Relaxed structures from a DFT study of As on N's site in GaAl7N8 (Cm)

They can include metastable forms and reference structures, such as a clean host or a free molecule. Learned potentials proposed many of the starting structures, and made any amorphous part.

A periodic cell (Al28AsGa4N31, charge +6), relaxed in r2SCAN:
64
Lattice="-5.0094 -6.2314 -5.3961 5.0094 -6.2314 5.3961 -5.0098 -6.2314 5.3975" pbc="T T T"
Al -4.999 -7.772 -2.793
Al -2.606 -6.216 -2.07
N -4.435 -9.326 -1.934
Al -2.552 -9.283 -1.812
N -4.427 -6.211 -1.819
Ga -5.228 -9.43 -0.261
N -7.205 -9.329 -0.058
N -1.856 -3.109 -0.068
Ga -9.991 -12.43 -0.025
Al -4.972 -12.412 -0.023
N -2.211 -9.174 0.107
As -1.61 -7.54 0.677
Al -2.356 -10.972 0.844
N 0.653 -1.554 0.847
Al -7.508 -10.958 0.891
N 0.629 -10.874 0.923
N -4.345 -10.753 0.914
N -4.891 -7.794 0.925
N 0.249 -7.75 0.856
N 0.674 -4.565 0.866
Al -2.57 -4.444 0.972
Al -3.576 -8.961 1.524
N -1.975 -7.79 2.536
N -1.86 -13.993 2.616
N -1.876 -10.846 2.641
N -1.883 -4.654 2.64
Al 0.003 -4.652 2.605
N -6.901 -13.989 2.697
Al -4.999 -13.984 2.656
N -6.902 -10.88 2.687
Al -5.032 -10.917 2.702
Al 0.014 -10.855 2.672
Al 0.091 -7.757 2.765
Al -5.183 -7.628 2.862
Al -2.514 -15.523 3.442
Al -2.426 -12.443 3.449
N -4.316 -9.263 3.41
N -4.395 -15.525 3.516
N -4.332 -12.435 3.476
N 0.598 -9.328 3.546
N -4.378 -6.154 3.548
Al 2.472 -9.333 3.576
Al -2.507 -6.175 3.552
N 0.561 -6.164 3.564
Al 2.443 -6.15 3.572
Al -2.374 -9.377 3.673
Al -4.374 -15.575 5.339
Ga -4.228 -12.387 5.33
Al -0.007 -12.396 5.344
Al -4.955 -9.303 5.339
N -1.861 -6.197 5.346
N 3.091 -6.22 5.323
N -2.022 -12.391 5.353
N -1.887 -9.288 5.406
Ga 0.041 -9.28 5.393
Al 2.529 -7.75 6.233
Al -1.894 -13.994 6.313
N 0.62 -10.926 6.286
Al -2.475 -7.741 6.257
N 0.647 -7.696 6.286
Al -2.434 -10.775 6.356
N -2.023 -13.97 8.14
Al -0.012 -10.853 8.099
N -1.897 -10.836 8.133

A periodic cell (Al56AsGa8N63, charge +6), relaxed in r2SCAN:
128
Lattice="-10.0192 -6.2314 0.0014 10.0192 -6.2314 -0.0014 -0.0004 -6.2314 10.7936" pbc="T T T"
Ga -0.007 -12.456 0.013
Ga -5.013 -9.349 0.011
N -6.917 -6.232 0.018
Al -5.008 -6.239 0.014
Ga -0.019 -6.211 0.017
Al 5.013 -6.219 0.023
N 8.071 -6.223 -0.001
N -1.903 -3.103 0.01
Al -0.002 -3.107 0.01
N 3.058 -3.126 0.007
N 3.104 -9.336 0.063
Ga -4.953 -3.117 0.059
Al -2.503 -10.9 0.891
N 0.636 -10.851 0.9
Al 2.518 -10.906 0.899
Al -7.511 -7.811 0.879
N -4.388 -7.762 0.919
Al -2.495 -7.787 0.876
N 0.629 -7.813 0.894
Al 2.513 -7.763 0.916
Al 7.516 -7.777 0.906
N 5.627 -7.743 0.926
N -4.393 -4.718 0.933
Al -2.5 -4.66 0.898
Al 2.506 -4.679 0.907
N 5.625 -4.699 0.922
N 0.622 -4.633 0.91
N 0.624 -1.575 0.922
N -1.887 -10.911 2.682
Al -0.015 -10.886 2.674
N 3.109 -10.913 2.721
Al 5.014 -10.894 2.687
N -6.886 -7.805 2.728
Al -4.985 -7.803 2.676
N -1.866 -7.788 2.67
Al 0.023 -7.776 2.674
N 3.09 -7.788 2.701
Al 4.994 -7.78 2.691
N 8.104 -7.787 2.702
Al 9.977 -7.792 2.661
Al -0.004 -4.657 2.66
N 3.102 -4.66 2.727
Al 5.002 -4.683 2.688
N -1.893 -4.637 2.686
Al 2.388 -12.479 3.288
Al -2.476 -9.345 3.483
Al 7.441 -9.334 3.548
N -4.343 -6.238 3.509
Al -2.411 -6.216 3.497
N 5.627 -6.228 3.548
N 0.611 -3.098 3.52
Al -2.506 -12.46 3.579
N 0.593 -12.465 3.607
Al -7.537 -9.346 3.593
N -4.387 -9.347 3.553
N 0.593 -9.343 3.561
Al 2.495 -9.336 3.588
N 5.554 -9.349 3.594
N 0.572 -6.202 3.599
Al 2.481 -6.235 3.557
Ga 9.833 -9.296 5.213
N 3.059 -6.301 5.347
Ga -4.423 -6.138 5.337
N -1.914 -12.471 5.386
Al -0.029 -12.477 5.392
Al -4.412 -9.415 5.361
N 3.072 -9.357 5.398
N -2.155 -9.344 5.394
Ga -0.049 -9.34 5.355
Al 4.993 -9.33 5.385
N 7.971 -9.333 5.365
Ga 5.031 -6.283 5.357
N -1.971 -6.176 5.398
Al 0.029 -6.153 5.38
N -7.093 -9.279 5.539
As 3.398 -13.835 6.122
Al -2.551 -14.002 6.306
N 0.448 -14.012 6.349
Al -7.337 -11.063 6.285
N -4.399 -10.935 6.344
N 0.564 -10.933 6.315
N -4.625 -7.802 6.317
Al -2.234 -7.757 6.341
Al 2.461 -7.787 6.302
N 5.595 -7.834 6.326
N 0.513 -7.727 6.311
N 0.696 -4.561 6.345
Al -2.486 -10.993 6.352
N 5.614 -10.838 6.352
Al 7.527 -10.822 6.358
Al 2.365 -10.64 6.464
Al 1.508 -15.32 6.99
N 3.116 -14.07 7.994
N -1.996 -14.001 8.119
Al -0.172 -13.887 8.149
N -6.907 -10.889 8.09
Al -4.981 -10.921 8.121
N -1.917 -10.913 8.117
Al -0.039 -10.888 8.139
N 3.095 -10.921 8.098
Al 4.995 -10.899 8.129
N 8.125 -10.886 8.113
Al 9.985 -10.946 8.134
N -1.92 -7.775 8.131
Al 0.006 -7.781 8.143
N 3.072 -7.799 8.081
Al 4.989 -7.797 8.103
Al -4.907 -7.801 8.224
N 0.711 -15.52 8.82
Al -2.542 -15.566 9.015
Al -7.502 -12.487 9.019
N -4.462 -12.468 9.005
Al -2.575 -12.45 9.027
N 5.6 -12.452 9.002
N 0.606 -12.439 8.96
Al 2.472 -12.446 9.004
Al 7.506 -12.438 9.024
N -4.385 -9.369 8.981
Al -2.48 -9.36 9.028
N 5.599 -9.355 8.96
N 0.589 -9.341 8.992
Al 2.487 -9.328 9.034
N 0.628 -6.22 8.962
Al 2.632 -15.651 9.136
N -1.872 -15.576 10.769
Al 0.017 -15.558 10.791
N -1.962 -12.451 10.792
N 3.107 -12.471 10.768

A periodic cell (Al28AsGa4N31, charge +5, atomic moments summing to 0.5 μB), relaxed in r2SCAN:
64
Lattice="-5.0094 -6.2314 -5.3961 5.0094 -6.2314 5.3961 -5.0098 -6.2314 5.3975" pbc="T T T"
Al -4.989 -7.77 -2.758
N -4.389 -9.329 -1.92
Al -2.543 -6.16 -1.944
Al -2.518 -9.295 -1.831
N -4.415 -6.208 -1.808
Ga -5.162 -9.426 -0.236
N -7.065 -9.343 -0.068
N -1.848 -3.083 -0.058
Ga -9.987 -12.44 -0.002
N -6.879 -12.406 -0.003
Al -4.98 -12.407 0.004
N -1.993 -9.282 0.059
As -1.766 -7.442 0.729
Al -2.364 -11.029 0.876
Al -7.554 -10.885 0.872
N 0.582 -10.838 0.922
N -4.291 -10.749 0.944
N -4.79 -7.805 0.95
N 0.107 -7.699 0.871
N 0.676 -4.563 0.887
Al -2.52 -4.512 0.907
N 0.658 -1.553 0.876
Al -3.49 -8.989 1.594
N -1.893 -4.674 2.638
Al -0.001 -4.652 2.633
N -6.895 -13.962 2.734
Al -5 -13.985 2.678
N -1.866 -14.018 2.653
Al -5.046 -10.91 2.706
Al 0.022 -10.858 2.699
N -6.908 -10.845 2.653
N -1.883 -10.848 2.677
N -1.961 -7.837 2.712
Al 0.028 -7.763 2.79
Al -5.16 -7.637 2.858
N -4.319 -9.278 3.445
Al -2.551 -15.547 3.518
Al -2.422 -12.461 3.494
N -4.322 -12.427 3.476
N -4.437 -15.533 3.57
N 0.609 -9.323 3.566
Al 2.484 -9.323 3.58
N -4.376 -6.161 3.571
Al -2.505 -6.187 3.603
N 0.561 -6.173 3.59
Al 2.447 -6.172 3.582
Al -2.377 -9.393 3.757
Al -4.96 -15.603 5.347
Ga -4.353 -12.378 5.329
N 3.093 -6.255 5.338
N -1.991 -12.41 5.374
Al 0.027 -12.406 5.364
Al -4.956 -9.296 5.359
Ga 0.05 -9.289 5.419
N -1.882 -9.299 5.484
Al -1.901 -14.024 6.298
N 0.639 -10.927 6.302
Al 2.53 -7.774 6.267
Al -2.469 -7.723 6.309
N 0.645 -7.694 6.31
Al -2.434 -10.818 6.377
N -2.001 -13.971 8.126
N -1.882 -10.866 8.143
Al 0.007 -10.866 8.099

A periodic cell (Al28AsGa4N31, charge +6), relaxed in HSE06:
64
Lattice="-5.0094 -6.2314 -5.3961 5.0094 -6.2314 5.3961 -5.0098 -6.2314 5.3975" pbc="T T T"
Al -3.523 -6.241 -3.204
Al -5.159 -8.011 -2.659
N -4.371 -9.394 -1.796
N -4.798 -6.241 -1.849
Al -2.502 -9.367 -1.744
Al -2.501 -3.118 -1.744
As -1.65 -6.242 -1.425
N -6.901 -12.473 0.046
Al -4.979 -12.473 0.013
N -1.949 -12.474 0.021
N -1.857 -9.368 0.037
N -6.903 -9.314 0.005
Ga -4.973 -9.349 0.006
N -1.856 -3.115 0.037
Al 0.049 -9.377 0.052
Al -4.984 -6.241 0.065
Al -7.359 -10.848 0.808
N -4.419 -10.938 0.942
Al -2.534 -10.944 0.899
N -4.362 -7.753 0.939
N 0.666 -7.879 0.979
N 0.666 -4.605 0.979
N 0.727 -10.996 1.062
Al -2.559 -8.046 1.086
Al -2.558 -4.437 1.087
N 0.727 -1.487 1.062
Al -4.905 -14.105 2.699
N -2.001 -14.086 2.7
N -2.001 -10.861 2.7
Al -4.904 -10.842 2.7
Al -0.151 -10.703 2.737
Al 0.029 -7.764 2.746
Al 0.03 -4.72 2.747
N -6.992 -13.89 2.77
N -6.994 -11.059 2.769
Al -5 -7.779 2.751
N -1.876 -7.8 2.751
N -1.875 -4.683 2.751
Al -1.912 -12.473 3.583
N 0.639 -9.32 3.6
N -4.368 -6.242 3.597
Al -2.489 -6.242 3.617
N 0.614 -6.242 3.631
Al 2.506 -6.242 3.609
N -4.422 -15.614 3.654
Al -2.54 -15.603 3.651
N -4.801 -12.473 3.669
N -4.422 -9.332 3.654
Al -2.539 -9.344 3.652
N -1.893 -9.4 5.402
Ga 0.037 -9.366 5.402
Al -4.96 -9.338 5.449
Ga 4.963 -6.242 5.355
Ga -4.276 -12.473 5.488
N -2.008 -12.473 5.454
Al -2.35 -7.866 6.206
N 0.647 -10.961 6.336
N 0.59 -7.777 6.338
Al 2.475 -7.771 6.296
Al -2.431 -14.093 6.402
Al -2.431 -10.853 6.401
Al 0.01 -10.937 8.148
N -1.865 -14.058 8.157
N -1.864 -10.889 8.157

A periodic cell (Al28AsGa4N31, charge +5, net moment 1 μB), relaxed in HSE06:
64
Lattice="-5.0094 -6.2314 -5.3961 5.0094 -6.2314 5.3961 -5.0098 -6.2314 5.3975" pbc="T T T"
Al -4.997 -7.794 -2.753
Al -2.555 -6.225 -2.064
N -4.4 -9.341 -1.901
Al -2.536 -9.31 -1.854
N -4.4 -6.22 -1.802
Ga -5.117 -9.438 -0.178
N -6.896 -12.419 0.003
Al -4.997 -12.426 -0.002
N -7.037 -9.341 -0.033
N -2.026 -9.159 0.046
N -1.872 -3.124 -0.039
As -1.636 -7.292 0.31
N 0.113 -7.678 0.834
Al -2.443 -11.004 0.903
Al -7.538 -10.89 0.877
N -4.317 -10.799 0.921
N 0.591 -10.835 0.925
N 0.679 -4.583 0.903
N 0.636 -1.565 0.878
N -4.785 -7.78 0.968
Al -2.582 -4.426 1.037
Al -3.278 -8.678 1.586
Al -0.011 -4.671 2.649
N -6.895 -14.015 2.663
Al -4.99 -13.99 2.669
N -1.868 -14.036 2.655
N -6.901 -10.876 2.682
Al -5.01 -10.884 2.689
N -1.873 -10.859 2.676
Al 0.019 -10.858 2.697
N -1.905 -4.667 2.698
N -2.005 -7.865 2.769
Al -0.081 -7.767 2.758
Al -5.162 -7.672 2.903
Al -2.406 -12.467 3.462
N -4.31 -12.426 3.471
N -4.337 -9.289 3.485
N 0.593 -9.314 3.549
N -4.436 -15.538 3.583
Al -2.541 -15.541 3.572
Al 2.466 -9.343 3.585
N -4.392 -6.171 3.586
Al -2.515 -6.223 3.606
N 0.538 -6.204 3.581
Al 2.423 -6.195 3.598
Al -2.418 -9.419 3.769
Ga -4.188 -12.394 5.333
Ga -4.992 -18.667 5.408
Al -4.947 -15.602 5.358
N -2.003 -12.418 5.378
Al 0.027 -12.401 5.366
Al -4.97 -9.324 5.372
Ga 0.037 -9.286 5.399
N 3.08 -6.224 5.359
N -1.883 -9.329 5.483
Al -1.87 -14.029 6.328
N 0.62 -10.924 6.311
Al 2.53 -7.766 6.266
Al -2.485 -7.749 6.263
N 0.649 -7.712 6.301
Al -2.424 -10.811 6.406
Al -0.007 -10.879 8.124
N -1.993 -13.989 8.152
N -1.89 -10.885 8.168

A periodic cell (Al28AsGa4N31, charge +4), relaxed in HSE06:
64
Lattice="-5.0094 -6.2314 -5.3961 5.0094 -6.2314 5.3961 -5.0098 -6.2314 5.3975" pbc="T T T"
Al -4.995 -7.817 -2.73
Al -2.569 -6.247 -2.132
Al -2.538 -9.316 -1.854
N -4.408 -9.348 -1.842
N -4.406 -6.234 -1.789
Ga -5.083 -9.366 -0.053
Ga -0.01 -12.452 0.009
N -6.917 -12.427 0.026
Al -5.016 -12.445 0.005
N -1.956 -12.429 0
N -7.037 -9.319 -0.006
N -1.918 -9.114 -0.005
As -1.4 -7.166 0.035
N -1.91 -3.141 -0.002
Al -0.003 -3.098 0.004
Al -7.528 -10.888 0.88
N -4.385 -10.878 0.891
Al -2.522 -10.944 0.928
N 0.602 -10.855 0.923
N 0.333 -7.7 0.855
N 0.659 -4.581 0.947
N 0.613 -1.573 0.897
N -4.621 -7.768 0.979
Al -2.605 -4.462 1.063
Al -2.904 -8.139 1.405
N -6.917 -14.049 2.605
N -1.863 -14.053 2.658
Al -5.002 -14.008 2.66
N -6.906 -10.89 2.681
Al -5.004 -10.875 2.666
N -1.869 -10.859 2.674
Al 0.012 -10.862 2.696
N -1.918 -4.675 2.73
Al -0.018 -4.68 2.705
Al -5.141 -7.763 2.817
Al -0.073 -7.77 2.779
N -1.955 -7.861 2.917
Al -2.375 -12.47 3.436
N -4.262 -12.431 3.41
N 0.611 -9.33 3.548
N -4.426 -15.557 3.574
Al -2.527 -15.548 3.589
Al 2.478 -9.364 3.605
N -4.431 -9.343 3.595
N -4.414 -6.225 3.576
N 0.55 -6.217 3.598
Al 2.434 -6.207 3.624
Al -2.524 -9.426 3.729
Al -2.527 -6.223 3.653
Ga -4.171 -12.296 5.259
Al -4.941 -15.625 5.352
N -2.023 -12.429 5.383
Al -0.012 -12.449 5.394
Ga 0.006 -9.317 5.382
N -1.916 -9.363 5.451
Al -2.509 -7.784 6.226
Al -2.342 -14.025 6.339
N 0.593 -10.95 6.317
Al 2.505 -7.768 6.277
N 0.627 -7.748 6.294
Al -2.425 -10.812 6.42
N -2.001 -14.005 8.14
Al -0.011 -10.911 8.131
N -1.895 -10.899 8.177

A periodic cell (Al28AsGa4N31, charge +3, net moment 3 μB), relaxed in HSE06:
64
Lattice="-5.0094 -6.2314 -5.3961 5.0094 -6.2314 5.3961 -5.0098 -6.2314 5.3975" pbc="T T T"
Al -5.04 -7.836 -2.723
Al -2.702 -6.231 -2.277
N -4.39 -9.345 -1.84
Al -2.509 -9.345 -1.802
N -4.488 -6.231 -1.829
N -6.921 -12.462 0.003
Ga -5.03 -9.38 -0.034
N -1.903 -9.385 0.003
N -6.951 -9.33 0
As -1.818 -6.231 -0.018
N -1.903 -3.077 0.002
Al -7.517 -10.881 0.837
Al -2.515 -10.965 0.889
N -4.397 -10.933 0.911
N 0.619 -10.878 0.917
N 0.665 -7.856 0.944
N -4.455 -7.775 0.937
N 0.665 -4.606 0.944
N 0.619 -1.584 0.917
Al -2.678 -8.178 1.138
Al -2.678 -4.284 1.138
N -6.912 -14.038 2.654
Al -5.002 -14.024 2.685
N -1.91 -14.042 2.676
N -6.912 -10.887 2.654
Al -5.002 -10.901 2.685
N -1.91 -10.883 2.676
Al -0.031 -10.857 2.674
Al 0.009 -7.788 2.713
Al 0.009 -4.674 2.713
Al -5.039 -7.779 2.755
N -1.904 -7.824 2.752
N -1.904 -4.638 2.752
N -4.331 -12.462 3.508
Al -2.413 -12.462 3.532
N -4.426 -15.568 3.599
Al -2.529 -15.533 3.646
N -4.426 -9.357 3.599
Al -2.529 -9.392 3.646
N 0.619 -9.349 3.556
Al 2.501 -9.348 3.594
N -4.386 -6.231 3.565
Al -2.505 -6.231 3.605
N 0.573 -6.231 3.592
Al 2.476 -6.231 3.596
Al -4.998 -15.585 5.399
Ga -4.401 -12.462 5.391
N -1.955 -12.462 5.401
Al -0.014 -12.463 5.399
N -1.941 -9.364 5.396
Al -4.998 -9.34 5.399
Ga -0.021 -9.314 5.362
Ga -5.008 -6.231 5.395
Al -0.007 -6.231 5.392
N 3.07 -6.231 5.375
Al -2.507 -7.813 6.233
N 0.555 -10.919 6.334
N 0.612 -7.761 6.307
Al 2.495 -7.729 6.285
Al -2.427 -14.059 6.357
Al -2.427 -10.866 6.357
N -1.904 -14.019 8.134
N -1.904 -10.905 8.134
Al -0.03 -10.914 8.152

A periodic cell (Al28AsGa4N31, charge +2, net moment 2 μB), relaxed in HSE06:
64
Lattice="-5.0094 -6.2314 -5.3961 5.0094 -6.2314 5.3961 -5.0098 -6.2314 5.3975" pbc="T T T"
Al -5.03 -7.823 -2.728
Al -2.637 -6.231 -2.213
N -4.385 -9.338 -1.841
Al -2.502 -9.329 -1.808
N -4.482 -6.231 -1.849
Al -2.501 -3.133 -1.808
Ga -5.025 -9.37 -0.03
N -1.908 -9.365 0.01
N -6.951 -9.317 0.002
Al -5.007 -6.231 -0.008
As -1.897 -6.231 -0.05
N -1.908 -3.097 0.01
Al -7.519 -10.876 0.832
Al -2.513 -10.95 0.891
N -4.394 -10.934 0.904
N 0.611 -10.871 0.902
N -4.448 -7.777 0.944
N 0.664 -7.849 0.946
N 0.664 -4.612 0.946
N 0.611 -1.591 0.902
Al -2.642 -8.11 1.153
Al -2.642 -4.352 1.153
N -6.912 -14.055 2.607
N -6.912 -10.87 2.607
Al -5.012 -14.021 2.675
N -1.906 -14.037 2.675
Al -5.012 -10.904 2.675
N -1.906 -10.888 2.675
Al -0.02 -10.871 2.668
Al 0.003 -7.793 2.718
Al 0.003 -4.669 2.718
Al -5.039 -7.784 2.752
N -1.902 -7.845 2.799
N -1.902 -4.618 2.799
N -4.326 -12.462 3.501
Al -2.417 -12.462 3.538
N -4.431 -15.561 3.6
Al -2.53 -15.523 3.649
N -4.431 -9.364 3.6
Al -2.53 -9.402 3.649
N 0.624 -9.355 3.555
N -4.385 -6.231 3.561
Al -2.498 -6.231 3.609
N 0.574 -6.231 3.592
Al 2.475 -6.231 3.601
Al -5.004 -15.574 5.399
Ga -4.486 -12.462 5.384
N -1.938 -12.463 5.401
Al -5.004 -9.351 5.399
N -1.942 -9.377 5.398
Ga -0.016 -9.323 5.367
Ga -5.009 -6.231 5.392
N -1.913 -6.231 5.397
Al -0.01 -6.231 5.391
N 3.066 -6.231 5.38
Al -2.509 -7.817 6.229
N 0.561 -10.917 6.34
N 0.615 -7.759 6.3
Al 2.496 -7.743 6.287
Al -2.434 -14.046 6.355
Al -2.433 -10.879 6.355
N -1.906 -14.017 8.139
N -1.906 -10.908 8.139
Al -0.029 -10.91 8.148

A periodic cell (Al28AsGa4N31, charge +1, net moment 1 μB), relaxed in HSE06:
64
Lattice="-5.0094 -6.2314 -5.3961 5.0094 -6.2314 5.3961 -5.0098 -6.2314 5.3975" pbc="T T T"
Al -5.026 -7.816 -2.722
Al -2.612 -6.232 -2.168
N -4.383 -9.337 -1.837
Al -2.493 -9.335 -1.796
N -4.474 -6.231 -1.845
Al -2.493 -3.128 -1.797
Ga -5.027 -9.371 -0.021
N -1.909 -9.434 0.012
N -6.958 -9.318 -0.003
Al -0.009 -9.349 0.005
Al -4.985 -6.232 0.005
As -1.94 -6.233 -0.008
Al -0.007 -3.112 0.005
N -1.908 -3.028 0.011
Al -7.52 -10.88 0.833
Al -2.514 -10.959 0.894
N -4.402 -10.943 0.908
N 0.613 -10.875 0.905
N 0.666 -7.852 0.946
N -4.451 -7.795 0.949
N 0.671 -4.605 0.949
N 0.614 -1.586 0.905
Al -2.601 -8.093 1.086
Al -2.594 -4.37 1.086
N -6.912 -14.058 2.602
N -6.913 -10.868 2.603
Al -5.017 -14.019 2.681
N -1.905 -14.028 2.684
Al -5.017 -10.907 2.681
N -1.905 -10.898 2.684
Al -0.017 -10.878 2.674
Al -5.032 -7.791 2.742
Al -0.002 -7.797 2.714
Al -0.001 -4.664 2.715
N -1.905 -7.857 2.788
N -1.904 -4.606 2.789
N -4.329 -12.462 3.513
N -4.435 -15.558 3.605
Al -2.532 -15.526 3.639
Al -2.421 -12.463 3.559
N -4.435 -9.367 3.606
Al -2.532 -9.399 3.639
N 0.627 -9.356 3.558
N -4.386 -6.231 3.557
Al -2.495 -6.232 3.582
N 0.573 -6.231 3.589
Al 2.48 -6.231 3.601
Ga -4.557 -12.458 5.395
N -1.919 -12.462 5.407
N -1.945 -9.375 5.393
Ga -0.015 -9.324 5.375
N -1.917 -6.231 5.382
Al -0.016 -6.231 5.389
N 3.061 -6.231 5.382
Al -2.509 -7.814 6.229
Al -2.436 -14.042 6.349
Al -2.435 -10.882 6.349
N 0.565 -10.902 6.343
N 0.608 -7.751 6.305
Al 2.496 -7.734 6.29
N -1.905 -14.015 8.133
N -1.902 -10.91 8.133
Al -0.02 -10.903 8.137
Ga -0.006 -12.462 10.786

A periodic cell (Al28AsGa4N31), relaxed in HSE06:
64
Lattice="-5.0094 -6.2314 -5.3961 5.0094 -6.2314 5.3961 -5.0098 -6.2314 5.3975" pbc="T T T"
Al -5.031 -7.816 -2.727
Al -2.631 -6.231 -2.13
N -4.499 -6.231 -1.87
N -4.382 -9.337 -1.837
Al -2.491 -9.33 -1.793
Al -2.491 -3.132 -1.794
Ga -5.033 -9.375 -0.019
N -1.91 -9.428 0.017
N -6.956 -9.328 -0.01
Al -0.002 -9.328 0.015
Al -4.938 -6.231 0.007
As -1.917 -6.231 -0.014
Al -0.002 -3.134 0.015
N -1.91 -3.034 0.016
Al -7.521 -10.881 0.837
Al -2.515 -10.952 0.9
N -4.404 -10.947 0.909
N 0.61 -10.873 0.899
N 0.61 -1.589 0.899
N 0.713 -7.862 0.954
N -4.474 -7.815 0.963
N 0.712 -4.601 0.954
Al -2.616 -8.055 1.063
Al -2.616 -4.407 1.063
N -6.913 -14.051 2.603
N -6.913 -10.874 2.603
Al -5.01 -14 2.692
N -1.903 -14.035 2.684
Al -5.009 -10.925 2.692
N -1.903 -10.89 2.684
Al -0.022 -10.877 2.669
Al -5.038 -7.798 2.745
Al 0.007 -7.799 2.695
Al 0.007 -4.663 2.695
N -1.904 -7.854 2.777
N -1.904 -4.608 2.777
N -4.285 -12.463 3.504
N -4.437 -15.553 3.609
Al -2.533 -15.531 3.632
Al -2.41 -12.463 3.577
N -4.437 -9.372 3.61
Al -2.533 -9.393 3.632
N 0.628 -9.357 3.559
N -4.386 -6.231 3.555
Al -2.49 -6.231 3.572
N 0.571 -6.231 3.59
Al 2.478 -6.231 3.603
Ga -4.679 -12.462 5.396
N -1.87 -12.462 5.409
N -1.947 -9.366 5.386
Ga -0.023 -9.318 5.376
N -1.92 -6.231 5.377
Al -0.018 -6.231 5.388
N 3.057 -6.231 5.388
Al -2.512 -7.812 6.233
Al -2.425 -14.031 6.341
Al -2.425 -10.894 6.341
N 0.606 -7.747 6.305
Al 2.494 -7.742 6.296
N 0.536 -10.878 6.358
N -1.903 -14.015 8.144
N -1.904 -10.91 8.144
Al -0.029 -10.895 8.141
Ga -0.007 -12.463 10.785

A periodic cell (Al28AsGa4N31, charge -1, net moment 1 μB), relaxed in HSE06:
64
Lattice="-5.0094 -6.2314 -5.3961 5.0094 -6.2314 5.3961 -5.0098 -6.2314 5.3975" pbc="T T T"
Al -5.023 -7.812 -2.721
Al -2.602 -6.246 -2.097
N -4.47 -6.242 -1.867
N -4.374 -9.337 -1.836
Al -2.474 -9.334 -1.813
Al -2.481 -3.129 -1.783
N -1.845 -9.444 -0.063
N -1.968 -12.431 0.018
Ga -0.025 -12.447 -0.003
Ga -5.029 -9.375 -0.008
N -6.958 -9.333 -0.009
As -1.96 -6.331 0.049
Al -4.948 -6.223 -0.003
Al -0.014 -3.131 0.029
N -1.919 -3.038 0.03
Al -7.51 -10.887 0.849
N -4.445 -10.975 0.897
N 0.629 -10.872 0.9
N 0.73 -7.862 0.949
N 0.601 -1.583 0.901
Al -2.54 -10.863 0.954
N -4.531 -7.785 0.95
N 0.695 -4.607 0.953
Al -2.613 -4.432 1.048
Al -2.669 -8.222 1.154
N -6.907 -14.055 2.577
N -6.914 -10.881 2.624
Al -5.007 -14.005 2.678
N -1.898 -14.042 2.687
N -1.848 -10.956 2.718
Al -5.01 -10.916 2.688
Al 0.004 -10.893 2.674
Al -5.043 -7.803 2.743
Al 0.029 -7.788 2.696
Al 0.011 -4.665 2.7
N -1.84 -7.798 2.82
N -1.899 -4.605 2.771
N -4.297 -12.464 3.503
Al -2.562 -9.395 3.516
N -4.414 -15.554 3.587
Al -2.522 -15.537 3.627
Al -2.415 -12.478 3.586
N -4.487 -9.374 3.639
N 0.643 -9.36 3.555
N -4.389 -6.228 3.555
Al -2.484 -6.224 3.574
N 0.595 -6.219 3.591
Al 2.489 -6.211 3.619
N -1.977 -9.368 5.335
Al -4.989 -15.562 5.395
Ga -4.721 -12.469 5.395
N -1.88 -12.462 5.406
Ga -0.051 -9.319 5.355
N -1.927 -6.228 5.379
Al -0.026 -6.244 5.374
Al -2.521 -7.818 6.207
Al -2.41 -14.026 6.343
Al -2.44 -10.89 6.309
N 0.531 -10.87 6.344
N 0.601 -7.755 6.292
Al 2.491 -7.731 6.299
N -1.901 -10.912 8.109
Al -0.027 -10.894 8.127
N -1.91 -14.007 8.158

A periodic cell (Al28AsGa4N31, charge +1, net moment 1 μB), relaxed in HSE06:
64
Lattice="-5.0094 -6.2314 -5.3961 5.0094 -6.2314 5.3961 -5.0098 -6.2314 5.3975" pbc="T T T"
Al -5.034 -7.821 -2.731
Al -2.659 -6.235 -2.188
N -4.507 -6.232 -1.87
N -4.384 -9.336 -1.837
Al -2.498 -9.325 -1.806
Al -2.499 -3.139 -1.806
As -1.873 -6.239 -0.063
Ga -5.035 -9.374 -0.024
N -1.91 -9.355 0.014
N -6.956 -9.328 -0.005
Al -4.974 -6.235 -0.006
N -1.909 -3.107 0.014
Al -7.521 -10.881 0.837
N -4.395 -10.94 0.902
Al -2.513 -10.938 0.897
N 0.608 -10.868 0.896
N 0.61 -1.593 0.896
N 0.704 -7.853 0.953
N -4.482 -7.798 0.961
N 0.713 -4.601 0.957
Al -2.667 -8.069 1.133
Al -2.654 -4.391 1.136
N -6.91 -14.051 2.607
N -6.912 -10.878 2.609
Al -5.002 -14.007 2.683
N -1.903 -14.044 2.675
Al -5.003 -10.92 2.683
N -1.903 -10.883 2.675
Al -0.026 -10.874 2.664
Al 0.011 -7.795 2.702
Al 0.014 -4.667 2.703
Al -5.05 -7.795 2.756
N -1.903 -7.842 2.787
N -1.9 -4.622 2.791
N -4.28 -12.463 3.487
N -4.433 -15.558 3.605
Al -2.531 -15.528 3.64
Al -2.406 -12.463 3.557
N -4.434 -9.369 3.606
Al -2.531 -9.398 3.638
N 0.624 -9.358 3.557
N -4.386 -6.232 3.559
Al -2.494 -6.233 3.601
N 0.573 -6.231 3.592
Al 2.474 -6.231 3.603
Al -4.999 -15.553 5.408
Ga -4.602 -12.454 5.382
N -1.891 -12.462 5.402
Al -4.997 -9.37 5.409
N -1.942 -9.367 5.389
Ga -0.021 -9.323 5.372
N -1.916 -6.232 5.391
Al -0.013 -6.232 5.388
N 3.06 -6.231 5.388
Al -2.509 -7.814 6.232
Al -2.425 -14.033 6.344
Al -2.421 -10.89 6.345
N 0.615 -7.755 6.298
Al 2.498 -7.755 6.293
N 0.54 -10.903 6.353
N -1.911 -14.019 8.149
N -1.906 -10.908 8.149
Al -0.036 -10.902 8.15
Ga -0.002 -12.462 10.788
